Relaxed structures: Imm2 Cu2GeTe3(010) on P63/m Ba4Ta2O9(10-10)

4 cells of Cu2GeTe3(010) on 1 of Ba4Ta2O9(10-10), with [001] along [1-210]; the film is strained by +3.1% and −4.1% in the plane and +0.0% along its normal. The learned potential PET-MAD placed the film on the substrate, for up to three pairs of terminations. DFT then relaxed up to 6 Å on each side of the interface, with the rest of the substrate held and the rest of the film rigid, and the same atoms of each slab alone.

The interface (32 Ba, 16 Cu, 8 Ge, 72 O, 16 Ta and 24 Te atoms), relaxed in r2SCAN+rVV10:
168
Lattice="6.0694 0 0 0 16.4172 0 0 0 50.4" pbc="T T F"
O 5.56 9.933 7.531
Ba 3.077 10.426 7.535
Ba 3.089 14.191 7.534
O 5.569 14.692 7.538
O 1.23 12.307 8.16
O 4.557 12.311 8.601
Ta 0.007 10.805 9.08
Ta 0.015 13.809 9.082
O 1.645 9.925 9.538
O 1.654 14.685 9.542
O 4.831 10.023 10.292
O 4.841 14.597 10.295
O 0.296 12.307 10.652
Ba 3.052 8.214 10.94
Ba 3.039 12.316 10.92
Ba 3.061 16.407 10.932
Ba 3.114 4.103 11.282
O 5.847 4.1 11.27
O 1.495 1.842 11.641
O 1.492 6.356 11.64
O 4.533 1.688 12.139
O 4.531 6.513 12.14
Ta 0.064 2.595 12.603
Ta 0.062 5.605 12.605
Ba 6.059 10.38 12.616
Ba 6.061 14.256 12.618
O 2.642 9.966 12.746
O 2.644 14.663 12.746
O 1.482 4.101 13.292
O 4.198 12.313 13.39
O 4.834 4.1 13.641
O 1.576 12.313 13.893
O 0.415 1.774 14.291
O 0.415 6.435 14.291
Ba 3.035 2.171 14.401
Ba 3.035 6.038 14.401
Ta 3.035 10.827 14.401
Ta 3.035 13.799 14.401
O 4.665 9.983 14.862
O 4.665 14.643 14.862
O 1.82 9.983 15.582
O 1.82 14.643 15.582
O 3.325 12.313 15.918
Ba 0 0 16.153
Ba 0 4.104 16.153
Ba 0 8.209 16.153
Ba 0 12.313 16.153
O 2.745 4.104 16.387
O 4.249 1.774 16.724
O 4.249 6.435 16.724
O 1.405 1.774 17.444
O 1.405 6.435 17.444
Ta 3.035 2.618 17.905
Ta 3.035 5.59 17.905
Ba 3.035 10.379 17.905
Ba 3.035 14.246 17.905
O 5.654 9.983 18.015
O 5.654 14.643 18.015
O 4.494 4.104 18.412
O 1.169 12.313 18.647
O 1.866 4.104 18.915
O 4.61 12.313 19.149
O 3.45 1.774 19.547
O 3.45 6.435 19.547
Ba 0 2.171 19.657
Ba 0 6.038 19.657
Ta 0 10.827 19.657
Ta 0 13.799 19.657
O 1.63 9.983 20.118
O 1.63 14.643 20.118
O 4.855 9.983 20.838
O 4.855 14.643 20.838
O 0.29 12.313 21.174
Ba 3.035 0 21.409
Ba 3.035 4.104 21.409
Ba 3.035 8.209 21.409
Ba 3.035 12.313 21.409
O 5.779 4.104 21.644
O 1.214 1.774 21.98
O 1.214 6.435 21.98
O 4.439 1.774 22.7
O 4.439 6.435 22.7
Ta 0 2.618 23.161
Ta 0 5.59 23.161
Ba 0 10.379 23.161
Ba 0 14.246 23.161
O 2.619 9.983 23.271
O 2.619 14.643 23.271
O 1.448 4.105 23.701
O 4.256 12.313 23.909
O 4.891 4.105 24.172
O 1.556 12.313 24.274
O 0.389 1.756 24.815
O 0.387 6.454 24.816
Ba 3.046 2.148 24.925
Ba 3.045 6.067 24.921
Ta 2.977 10.813 24.952
Ta 2.977 13.812 24.951
O 4.579 9.9 25.407
O 4.579 14.724 25.408
O 1.554 10.072 25.937
O 1.554 14.552 25.937
O 3.29 12.312 26.286
Ba 5.994 12.313 26.306
Ba 0 4.109 26.611
Ba 6.056 8.239 26.636
Ba 6.058 16.388 26.632
O 2.796 4.105 26.871
O 4.329 1.818 27.34
O 4.308 6.405 27.331
O 1.434 1.732 27.894
O 1.415 6.465 27.898
Ta 3.008 2.632 28.425
Ta 3.001 5.581 28.423
O 4.476 4.112 28.943
O 1.762 4.101 29.246
Ba 5.979 2.177 29.955
Ba 5.972 6.032 29.966
O 3.397 1.814 30.102
O 3.387 6.403 30.099
Cu 3.018 1.974 31.998
Cu 3.008 6.242 31.996
Te 1.397 12.317 31.967
Te 1.485 8.289 32.146
Te 1.488 16.347 32.147
Te 1.614 4.105 32.288
Cu 2.688 10.365 32.777
Cu 2.688 14.27 32.777
Te 4.414 2.06 34.145
Te 4.412 6.156 34.141
Ge 0.121 0.048 34.314
Ge 0.12 8.168 34.313
Ge 0.191 12.317 34.262
Ge 0.122 4.108 34.361
Te 4.533 10.276 34.388
Te 4.533 14.358 34.388
Cu 3.056 2.071 36.328
Cu 3.057 6.145 36.326
Cu 2.99 10.249 36.42
Cu 2.991 14.383 36.42
Te 1.553 0.035 36.486
Te 1.552 4.109 36.522
Te 1.552 8.18 36.485
Te 1.562 12.317 36.48
Te 4.58 2.057 38.397
Te 4.58 6.161 38.397
Te 4.58 10.266 38.397
Te 4.58 14.37 38.397
Cu 6.051 0.004 38.477
Cu 6.051 4.109 38.477
Cu 6.051 8.213 38.477
Cu 6.051 12.317 38.477
Te 1.481 0.002 40.54
Te 1.481 4.107 40.54
Te 1.481 8.211 40.54
Te 1.481 12.315 40.54
Ge 3.192 2.055 40.603
Ge 3.192 6.159 40.603
Ge 3.192 10.264 40.603
Ge 3.192 14.368 40.603
Cu 5.636 0.001 42.123
Cu 5.636 4.105 42.123
Cu 5.636 8.209 42.123
Cu 5.636 12.314 42.123
Te 4.415 2.055 42.858
Te 4.415 6.159 42.858
Te 4.415 10.263 42.858
Te 4.415 14.367 42.858

The strained slab of Imm2 Cu2GeTe3(010) alone (16 Cu, 8 Ge and 24 Te atoms), relaxed in r2SCAN+rVV10:
48
Lattice="6.0694 0 0 0 16.4172 0 0 0 24" pbc="T T F"
Te 1.387 -0.002 6.581
Te 1.388 4.103 6.581
Te 1.387 8.207 6.582
Te 1.388 12.312 6.582
Cu 2.599 2.051 7.307
Cu 2.599 6.155 7.307
Cu 2.599 10.259 7.308
Cu 2.599 14.364 7.308
Ge 0.137 -0.002 8.825
Ge 0.137 4.103 8.825
Ge 0.137 8.207 8.825
Ge 0.137 12.311 8.825
Te 4.48 2.051 8.909
Te 4.48 6.155 8.909
Te 4.48 10.259 8.909
Te 4.48 14.363 8.909
Te 1.531 -0.001 11.043
Cu 2.995 2.052 10.981
Te 1.531 4.104 11.043
Cu 2.996 6.156 10.981
Te 1.531 8.208 11.043
Cu 2.995 10.26 10.981
Te 1.531 12.312 11.043
Cu 2.995 14.365 10.981
Te 4.57 2.051 12.974
Te 4.57 6.156 12.974
Te 4.57 10.26 12.974
Te 4.57 14.364 12.974
Cu 6.041 -0.001 13.055
Cu 6.041 4.103 13.055
Cu 6.041 8.207 13.055
Cu 6.041 12.312 13.055
Te 1.471 4.101 15.117
Te 1.471 8.206 15.117
Te 1.471 12.31 15.117
Te 1.471 16.414 15.117
Ge 3.182 2.049 15.181
Ge 3.182 6.154 15.181
Ge 3.182 10.258 15.181
Ge 3.182 14.362 15.181
Cu 5.626 4.099 16.701
Cu 5.626 8.204 16.701
Cu 5.626 12.308 16.701
Cu 5.626 16.412 16.701
Te 4.405 2.049 17.436
Te 4.405 6.153 17.436
Te 4.405 10.258 17.436
Te 4.405 14.362 17.436
